Relaxed structures from a DFT study of gaseous HfF4(PMe3); name: tetrafluoro(trimethylphosphine)hafnium

They can include metastable forms and fragments. An ion may have rearranged or come apart. Learned potentials proposed many of the starting structures.

The neutral form of HfF4(PMe3) (3 C, 4 F, 9 H, 1 Hf and 1 P atoms, singlet), relaxed in ωB97X-D3(BJ):
18
pbc="F F F"
Hf -0.537 0.685 2.364
F 1.386 0.589 2.503
F -1.493 -0.991 2.293
F -0.973 1.228 4.163
F -1.283 2.181 1.395
C 0.919 -1.67 -0.394
P 0.061 -0.077 -0.24
C 1.127 1.097 -1.126
C -1.401 -0.248 -1.305
H 1.867 -1.623 0.162
H 1.125 -1.92 -1.446
H 0.296 -2.458 0.053
H 1.327 0.766 -2.157
H 0.636 2.081 -1.147
H 2.078 1.198 -0.584
H -1.125 -0.538 -2.33
H -2.069 -1.01 -0.877
H -1.941 0.71 -1.328

The cation of HfF4(PMe3) (3 C, 4 F, 9 H, 1 Hf and 1 P atoms, charge +1, doublet), relaxed in ωB97X-D3(BJ):
18
pbc="F F F"
Hf -0.624 0.653 2.6
F 1.247 0.397 2.294
F -1.437 -0.966 1.987
F -1.059 1.109 4.381
F -1.145 1.969 1.312
C 0.984 -1.683 -0.389
P 0.122 -0.125 -0.501
C 1.143 1.214 -1.09
C -1.452 -0.239 -1.333
H 1.889 -1.553 0.221
H 1.265 -2.015 -1.404
H 0.325 -2.431 0.074
H 1.43 1.017 -2.138
H 0.576 2.155 -1.033
H 2.047 1.285 -0.468
H -1.285 -0.507 -2.39
H -2.064 -1.013 -0.847
H -1.965 0.732 -1.276

The anion of HfF4(PMe3) (3 C, 4 F, 9 H, 1 Hf and 1 P atoms, charge -1, doublet), relaxed in ωB97X-D3(BJ):
18
pbc="F F F"
Hf -2.024 0.272 -1.436
F -3.196 0.419 -3.017
F -2.969 0.481 0.314
F -2.094 -1.72 -1.317
F -1.457 2.188 -1.437
C 1.057 -1.629 -0.133
P 0.194 -0.032 0.065
C 0.065 0.058 1.903
C 1.502 1.204 -0.242
H 0.345 -2.436 0.097
H 1.939 -1.705 0.524
H 1.357 -1.739 -1.185
H 1.035 -0.073 2.414
H -0.367 1.033 2.173
H -0.639 -0.717 2.24
H 1.069 2.204 -0.09
H 1.813 1.132 -1.293
H 2.369 1.06 0.422

The neutral form of HfF3(PMe3) (3 C, 3 F, 9 H, 1 Hf and 1 P atoms, doublet), relaxed in ωB97X-D3(BJ):
17
pbc="F F F"
Hf -0.237 1.567 -2.093
F -2.069 0.92 -1.964
F -0.235 3.345 -2.853
F 1.411 0.652 -2.575
C 1.649 0.037 0.898
P 0.018 -0.019 0.102
C -1.164 0.33 1.437
C -0.235 -1.791 -0.239
H 1.849 1.06 1.251
H 1.709 -0.66 1.747
H 2.414 -0.223 0.152
H -2.184 0.254 1.034
H -1.045 -0.373 2.275
H -1.013 1.358 1.799
H -1.242 -1.935 -0.656
H 0.501 -2.121 -0.987
H -0.126 -2.4 0.671

The cation of HfF3(PMe3) (3 C, 3 F, 9 H, 1 Hf and 1 P atoms, charge +1, singlet), relaxed in ωB97X-D3(BJ):
17
pbc="F F F"
Hf 0.109 -0.826 2.354
F 1.474 -2.119 2.235
F -1.648 -1.471 2.567
F 0.533 0.773 3.257
C -1.385 1.19 -0.364
P -0.003 0.049 -0.148
C -0.226 -1.315 -1.309
C 1.51 0.922 -0.604
H -1.266 2.057 0.302
H -1.416 1.54 -1.407
H -2.332 0.682 -0.127
H 0.616 -2.019 -1.23
H -1.162 -1.849 -1.088
H -0.272 -0.922 -2.336
H 2.375 0.246 -0.523
H 1.431 1.281 -1.641
H 1.663 1.782 0.064

The anion of HfF3(PMe3) (3 C, 3 F, 9 H, 1 Hf and 1 P atoms, charge -1, singlet), relaxed in ωB97X-D3(BJ):
17
pbc="F F F"
Hf -0.212 1.744 -2.103
F -2.098 1.255 -1.716
F -0.21 3.417 -3.114
F 1.528 0.833 -2.408
C 1.618 0.002 0.852
P -0.007 -0.07 0.026
C -1.178 0.279 1.381
C -0.221 -1.89 -0.164
H 1.806 1.043 1.154
H 1.673 -0.664 1.729
H 2.388 -0.274 0.116
H -2.2 0.174 0.987
H -1.033 -0.391 2.244
H -1.048 1.327 1.689
H -1.226 -2.09 -0.565
H 0.516 -2.26 -0.893
H -0.096 -2.436 0.787
